Relaxed structures: F-43m BP(110) on R3m RbIO3(11-20)

2 cells of BP(110) on 1 of RbIO3(11-20), with [001] along [1-10-1]; the film is strained by −1.1% and −1.4% in the plane and +0.5% along its normal. The learned potential PET-MAD placed the film on the substrate, for up to three pairs of terminations. DFT then relaxed up to 6 Å on each side of the interface, with the rest of the substrate held and the rest of the film rigid, and the same atoms of each slab alone.

The interface (28 B, 6 I, 18 O, 28 P and 6 Rb atoms), relaxed in r2SCAN+rVV10:
86
Lattice="4.4684 0 0 0.0132 6.3239 0 0 0 56" pbc="T T F"
O 2.275 1.741 7.32
I 2.327 0.272 8.379
O 4.139 6.238 8.444
Rb 0.035 3.224 8.528
O 2.095 1.084 9.999
O 2.164 4.351 10.169
O 4.119 2.99 11.601
I 2.297 3.216 11.602
Rb 4.451 6.262 11.613
O 2.15 4.411 12.986
O 2.143 1.249 13.385
I 2.29 0.079 14.764
Rb 0.007 3.163 14.764
O 4.106 6.191 14.764
O 2.143 1.249 16.144
O 2.15 4.411 16.542
Rb 0.001 0.001 17.922
O 4.099 3.029 17.922
I 2.297 3.241 17.922
O 2.15 4.411 19.301
O 2.143 1.249 19.7
I 2.283 0.08 21.085
Rb 4.44 3.161 21.117
O 4.108 6.185 21.11
O 2.15 1.254 22.468
O 2.041 4.423 22.833
Rb 4.468 0.282 24.125
O 4.078 3.344 24.48
I 2.211 3.547 24.46
O 2.131 0.223 26.346
P 3.079 0.178 27.532
P 3.08 3.319 27.458
B 4.036 1.766 27.924
B 4.027 4.892 27.906
P 0.919 1.74 29.242
B 2.034 3.325 29.208
P 0.913 4.913 29.238
B 2.038 0.159 29.257
P 3.141 3.327 30.835
P 3.146 0.163 30.857
B 4.269 1.747 30.871
B 4.274 4.903 30.873
B 2.04 0.162 32.471
P 0.918 1.744 32.471
B 2.048 3.323 32.466
P 0.926 4.904 32.47
P 3.151 0.162 34.077
B 4.279 1.741 34.078
P 3.158 3.324 34.077
B 4.286 4.903 34.078
B 2.041 0.16 35.687
P 0.92 1.743 35.686
B 2.048 3.322 35.687
P 0.927 4.905 35.686
P 3.151 0.162 37.295
B 4.279 1.741 37.296
P 3.158 3.324 37.295
B 4.286 4.903 37.296
B 2.041 0.16 38.905
P 0.92 1.743 38.904
B 2.048 3.322 38.905
P 0.927 4.905 38.904
P 3.151 0.162 40.513
B 4.279 1.741 40.514
P 3.158 3.324 40.513
B 4.286 4.903 40.514
B 2.041 0.16 42.123
P 0.92 1.743 42.122
B 2.048 3.322 42.123
P 0.927 4.905 42.122
P 3.151 0.162 43.731
B 4.279 1.741 43.732
P 3.158 3.324 43.731
B 4.286 4.903 43.732
B 2.041 0.16 45.329
P 0.916 1.742 45.346
B 2.048 3.322 45.329
P 0.923 4.904 45.346
P 3.171 0.161 46.947
P 3.178 3.323 46.947
B 4.28 1.74 46.975
B 4.286 4.902 46.975
B 1.792 0.162 48.237
B 1.798 3.324 48.237
P 0.853 1.743 48.72
P 0.859 4.905 48.72

The strained slab of F-43m BP(110) alone (28 B and 28 P atoms), relaxed in r2SCAN+rVV10:
56
Lattice="4.4684 0 0 0.0132 6.3239 0 0 0 34.56" pbc="T T F"
P 3.044 0.172 6.651
P 3.051 3.333 6.651
B 3.994 1.751 7.144
B 4.001 4.913 7.143
B 2.017 0.168 8.414
P 0.915 1.751 8.427
B 2.023 3.331 8.414
P 0.921 4.913 8.427
P 3.128 0.17 10.029
P 3.135 3.332 10.029
B 4.254 1.75 10.051
B 4.261 4.912 10.052
B 2.022 0.169 11.646
P 0.903 1.751 11.65
B 2.029 3.33 11.646
P 0.91 4.912 11.65
P 3.131 0.169 13.255
B 4.259 1.749 13.255
P 3.138 3.331 13.255
B 4.265 4.911 13.255
B 2.021 0.168 14.864
P 0.9 1.75 14.864
B 2.028 3.33 14.864
P 0.907 4.912 14.864
P 3.131 0.169 16.473
B 4.259 1.749 16.473
P 3.138 3.331 16.473
B 4.265 4.911 16.473
B 2.021 0.168 18.082
P 0.9 1.75 18.081
B 2.028 3.33 18.082
P 0.907 4.912 18.081
P 3.131 0.169 19.69
B 4.259 1.749 19.691
P 3.138 3.331 19.69
B 4.265 4.911 19.691
B 2.021 0.168 21.3
P 0.9 1.75 21.299
B 2.028 3.33 21.3
P 0.907 4.912 21.299
P 3.131 0.169 22.908
B 4.259 1.749 22.909
P 3.138 3.331 22.908
B 4.265 4.911 22.909
B 2.021 0.168 24.506
P 0.896 1.75 24.523
B 2.028 3.33 24.506
P 0.903 4.912 24.523
P 3.151 0.169 26.125
P 3.157 3.331 26.125
B 4.26 1.748 26.152
B 4.266 4.91 26.152
B 1.772 0.169 27.414
B 1.778 3.331 27.414
P 0.833 1.751 27.897
P 0.839 4.912 27.897
